Relaxed point defects in CaLaFeTiO6 (P21)

Each is one defect in a periodic cell, named by the atoms that it adds and removes. Nearby atoms may have rearranged, and its site needn't be the most stable one. Unless it was free, the lattice is the bulk crystal's, which may come from another functional.

One O vacancy (Ca16Fe16La16O95Ti16, net moment 1 μB), relaxed in r2SCAN:
159
Lattice="11.031 0 0.0023 -16.5465 -10.9136 -0.0034 -11.007 0 -15.5529" pbc="T T T"
Fe -23.42 -8.191 -15.553
Fe -15.157 -5.422 -15.502
Fe -12.389 -2.709 -15.541
Fe -6.874 -2.738 -15.549
O -10.809 -6.996 -15.264
O -5.294 -1.574 -15.285
O -10.853 -1.467 -15.276
O -18.942 -6.583 -15.244
O -13.607 -6.633 -15.182
O -8.038 -1.143 -15.244
O -2.514 -1.122 -15.207
La -20.504 -8.149 -13.663
La -14.943 -8.139 -13.669
Ca -12.121 -5.527 -13.66
La -9.483 -2.683 -13.724
La -3.956 -2.736 -13.699
Ca -6.642 -0.066 -13.666
O -20.777 -10.521 -13.564
O -15.234 -10.507 -13.553
O -17.915 -8.558 -13.596
Ca -6.777 -5.406 -13.557
O -15.384 -5.213 -13.574
O -9.661 -5.093 -13.554
O -12.482 -3.192 -13.561
Ca -1.116 -0.031 -13.629
O -12.483 -8.642 -13.547
O -6.976 -3.123 -13.547
O -10.839 -6.998 -11.991
O -13.564 -6.622 -12.004
O -8.049 -6.638 -11.962
O -5.314 -1.553 -11.988
O 0.188 -1.547 -11.996
O -8.053 -1.155 -11.98
O -2.542 -1.18 -12.01
O -16.324 -7.057 -11.914
Ti -15.151 -10.904 -11.65
Ti -17.894 -8.18 -11.674
Ti -12.389 -8.18 -11.667
Ti -6.886 -2.702 -11.659
Ti -1.363 -2.716 -11.687
Ti -4.118 -0.006 -11.661
Ti -15.162 -5.468 -11.631
Ti -9.638 -5.441 -11.635
O -16.73 -9.762 -11.373
O -22.221 -9.729 -11.361
O -19.486 -9.361 -11.385
O -11.188 -4.28 -11.378
O -5.695 -4.288 -11.372
O -2.97 -3.91 -11.387
O -13.997 -9.332 -11.348
O -8.454 -3.899 -11.333
O -17.823 -7.827 -9.777
O -12.284 -7.806 -9.785
O -15.077 -5.896 -9.782
O -9.566 -5.903 -9.779
O -1.276 -2.368 -9.796
O -6.764 -2.336 -9.779
O -4.037 -0.439 -9.788
O 1.464 -0.438 -9.784
Ca -15.398 -8.234 -9.658
Ca -9.857 -8.248 -9.663
Ca -9.875 -2.78 -9.654
Ca -4.348 -2.781 -9.663
La -18.072 -10.882 -9.623
La -12.558 -10.864 -9.621
La -12.555 -5.417 -9.626
La -7.041 -5.428 -9.612
O -19.503 -9.338 -8.098
O -13.986 -9.332 -8.107
O -11.196 -4.264 -8.052
O -5.679 -4.259 -8.052
O -8.471 -3.877 -8.104
O -2.954 -3.879 -8.108
O -16.716 -9.724 -8.042
O -11.194 -9.723 -8.044
Fe -15.152 -10.911 -7.782
Fe -12.396 -8.182 -7.769
Fe -6.889 -8.187 -7.766
Fe -9.638 -5.455 -7.775
Fe -4.119 -5.447 -7.761
Fe -6.883 -2.723 -7.769
Fe -1.374 -2.731 -7.765
Fe -4.118 0 -7.773
O -10.838 -6.993 -7.508
O -5.327 -6.993 -7.514
O -13.562 -6.606 -7.46
O -5.321 -1.533 -7.493
O 0.192 -1.542 -7.523
O -2.534 -1.154 -7.451
O 2.983 -1.146 -7.45
O -8.049 -6.605 -7.446
La -14.995 -8.146 -5.936
La -9.487 -8.14 -5.922
Ca -12.179 -5.515 -5.886
Ca -6.646 -5.514 -5.883
La -3.97 -2.699 -5.913
La 1.545 -2.697 -5.931
Ca -1.14 -0.059 -5.892
Ca 4.386 -0.053 -5.887
O -15.265 -10.534 -5.779
O -9.73 -10.526 -5.759
O -12.466 -8.626 -5.771
O -6.966 -8.632 -5.757
O -9.753 -5.083 -5.767
O -4.22 -5.078 -5.777
O -6.962 -3.17 -5.774
O -1.441 -3.176 -5.771
O -10.848 -7.003 -4.19
O -5.334 -7.004 -4.213
O -8.062 -6.634 -4.205
O -2.556 -6.638 -4.209
O 0.188 -1.544 -4.208
O 5.696 -1.531 -4.187
O -2.538 -1.171 -4.206
O 2.967 -1.174 -4.207
Ti -9.634 -10.903 -3.866
Ti -12.405 -8.173 -3.901
Ti -6.89 -8.18 -3.902
Ti -4.138 -5.467 -3.853
Ti -9.659 -5.447 -3.871
Ti -6.886 -2.72 -3.911
Ti -1.377 -2.73 -3.898
Ti 1.385 -0.007 -3.889
O -16.707 -9.723 -3.573
O -11.18 -9.717 -3.555
O -13.967 -9.372 -3.576
O -5.674 -4.263 -3.602
O -0.169 -4.279 -3.56
O -2.943 -3.9 -3.551
O 2.559 -3.899 -3.563
O -8.445 -9.352 -3.517
Ca -4.313 -8.262 -1.976
O -12.322 -7.786 -1.997
O -6.71 -7.755 -1.965
O -9.558 -5.912 -1.992
O -4.093 -5.913 -1.999
O 4.256 -2.376 -1.996
O -1.236 -2.333 -2.005
O 7.004 -0.459 -1.994
O 1.437 -0.426 -2.001
La -12.572 -10.892 -1.863
La -7.009 -10.897 -1.856
Ca -9.93 -8.242 -1.913
La -7.062 -5.391 -1.887
Ca -4.359 -2.783 -1.906
Ca 1.154 -2.775 -1.896
La -1.573 -5.393 -1.821
O -2.932 -3.838 -0.379
O -11.207 -9.736 -0.288
O -5.629 -9.561 -0.271
O -13.98 -9.331 -0.341
O -8.506 -9.339 -0.347
O 2.539 -3.866 -0.323
O -5.731 -4.349 -0.221
O -0.154 -4.25 -0.245
Fe -7.022 -8.244 -0.057
Fe -15.152 -10.878 -0.002
Fe 1.397 -5.454 -0.015
Fe 6.887 -0.03 -0.007
